Relaxed point defects in Rh3Co (Pm-3m)

Each is one defect in a periodic cell, named by the atoms that it adds and removes. Nearby atoms may have rearranged, and its site needn't be the most stable one. Unless it was free, the lattice is the bulk crystal's, which may come from another functional.

One interstitial H atom (Co8HRh24, net moment 28.9 μB), relaxed in r2SCAN with the lattice free:
33
Lattice="7.5169 0 0 7.5169 7.5169 0 7.5169 0 7.5263" pbc="T T T"
Rh 3.743 1.825 1.876
Rh 7.502 1.854 1.876
Rh 5.66 3.741 1.876
Rh 9.343 3.741 1.876
H 11.26 3.741 1.876
Rh 15.018 5.629 1.876
Rh 11.26 5.658 1.876
Rh 13.148 7.5 1.876
Rh 16.889 7.5 1.876
Rh 5.632 1.853 3.763
Rh 9.372 1.853 3.763
Co 7.502 3.741 3.759
Co 11.26 3.741 3.803
Rh 13.149 5.63 3.763
Rh 16.888 5.63 3.763
Co 11.26 7.5 3.759
Co 15.018 7.5 3.756
Rh 7.502 1.858 5.639
Rh 11.26 1.852 5.639
Rh 13.149 3.741 5.639
Rh 16.888 3.741 5.639
Rh 15.018 5.625 5.639
Rh 18.777 5.631 5.639
Rh 13.144 7.5 5.639
Rh 16.893 7.5 5.639
Rh 9.372 1.853 7.515
Rh 13.149 1.853 7.515
Co 11.26 3.741 7.476
Co 15.018 3.741 7.519
Rh 13.149 5.63 7.515
Rh 16.888 5.63 7.515
Co 15.018 7.5 7.522
Co 18.777 7.5 7.519
